Relaxed point defects in Hf5O2N5 (C2/m)

Each is one defect in a periodic cell, named by the atoms that it adds and removes. Nearby atoms may have rearranged, and its site needn't be the most stable one. Unless it was free, the lattice is the bulk crystal's, which may come from another functional.

One interstitial S atom (Hf30N30O12S), relaxed in r2SCAN with the lattice free:
73
Lattice="0 -9.21 0 -2.8176 4.605 -8.9138 10.3871 0 0.0588" pbc="T T T"
Hf 7.521 -4.593 -8.83
Hf 7.521 1.544 -8.83
N -1.373 -3.062 -8.531
N -1.373 0.013 -8.531
N 3.86 -4.601 -8.427
N 3.837 -1.524 -8.391
N 3.86 1.552 -8.427
N -1.38 3.081 -8.43
Hf -0.263 -1.524 -7.64
Hf -0.201 -4.588 -7.247
Hf 4.97 -3.061 -7.163
Hf 4.97 0.012 -7.163
Hf -0.201 1.539 -7.247
Hf 4.972 3.081 -7.2
O 1.436 -3.245 -7.103
O 1.436 0.196 -7.103
O 6.535 -4.606 -6.97
O 6.56 -1.524 -6.998
O 6.535 1.557 -6.97
O 1.37 3.081 -7.004
N -1.322 -3.144 -5.915
N -1.322 0.095 -5.915
N -1.17 -6.129 -5.75
N 3.999 -4.595 -5.741
N 4.022 -1.524 -5.716
N 3.999 1.546 -5.741
S 0.627 -1.524 -5.463
Hf 7.8 -1.524 -5.156
Hf 2.539 -6.129 -5.145
Hf 7.786 -4.589 -5.07
Hf 7.786 1.54 -5.07
Hf 2.536 -3.024 -5.045
Hf 2.536 -0.025 -5.045
N 6.409 -6.129 -4.401
N 1.225 -4.597 -4.379
N 6.411 -3.054 -4.421
N 6.411 0.005 -4.421
N 1.225 1.549 -4.379
Hf -0.152 -6.129 -3.754
Hf 5.03 -4.596 -3.779
Hf 5.03 1.547 -3.779
Hf -0.081 -3.027 -3.666
Hf 5.056 -1.524 -3.717
Hf -0.081 -0.022 -3.666
N 1.658 -1.524 -3.542
N 3.587 -6.129 -3.174
N 8.771 -4.6 -3.094
N 3.685 -3.116 -3.083
N 8.754 -1.524 -3.109
N 3.685 0.067 -3.083
N 8.771 1.551 -3.094
O 6.189 -7.663 -1.885
O 0.974 -6.129 -1.909
O 6.189 -4.595 -1.885
O 6.176 -1.524 -1.858
O 0.94 -3.18 -1.81
O 0.94 0.132 -1.81
Hf 2.555 -7.673 -1.745
Hf 7.728 -6.129 -1.705
Hf 2.555 -4.586 -1.745
Hf 7.752 -3.06 -1.68
Hf 7.752 0.011 -1.68
Hf 2.518 -1.524 -1.64
N 3.726 -6.129 -0.545
N 3.687 -3.052 -0.483
N 8.884 -1.524 -0.458
N 3.687 0.003 -0.483
N 8.85 -7.667 -0.444
N 8.85 -4.592 -0.444
Hf 5.204 -7.686 0.002
Hf 10.282 -6.129 -0.006
Hf 5.204 -4.573 0.002
Hf 5.164 -1.524 0.018
